Relaxed point defects in CaSc7In8Te16 (C2/m)

Each is one defect in a periodic cell, named by the atoms that it adds and removes. Nearby atoms may have rearranged, and its site needn't be the most stable one. Unless it was free, the lattice is the bulk crystal's, which may come from another functional.

One interstitial H atom (CaHIn8Sc7Te16), relaxed in r2SCAN with the lattice free:
33
Lattice="5.0415 -0.0031 -7.8024 -7.4702 -8.4545 0.0568 -14.9424 0.0018 0.119" pbc="T T T"
Sc -6.109 -5.989 -7.655
Sc -9.945 -4.25 -7.681
Sc -6.093 -2.439 -7.668
H -5.525 -4.21 -7.236
Te -7.383 -8.37 -6.097
Te 0.041 -4.239 -6.15
Te -3.595 -2.096 -6.103
Te -7.23 -0.075 -6.07
Te -11.171 -6.39 -6.028
Te -3.693 -6.201 -6.009
Te -11.271 -2.224 -5.955
Te -7.703 -4.225 -5.827
In -4.962 -4.161 -3.876
In -8.737 -1.99 -3.867
In 2.514 -0.002 -3.9
In -12.423 -8.453 -3.777
In -16.121 -6.402 -3.763
In -8.723 -6.442 -3.815
In -12.451 -4.284 -3.808
In -1.183 -2.031 -3.814
Te -9.833 -4.229 -1.892
Te -6.159 -6.228 -1.708
Te -13.58 -2.293 -1.578
Te -6.252 -2.059 -1.623
Te -10.117 -8.375 -1.549
Te -13.677 -6.326 -1.501
Te -17.446 -4.206 -1.532
Te -9.97 -0.052 -1.53
Sc -7.469 -4.205 0.021
Sc -3.758 -2.096 0.021
Sc -14.929 -8.434 0.108
Sc -18.683 -6.347 0.115
Ca -14.926 -0.013 0.113
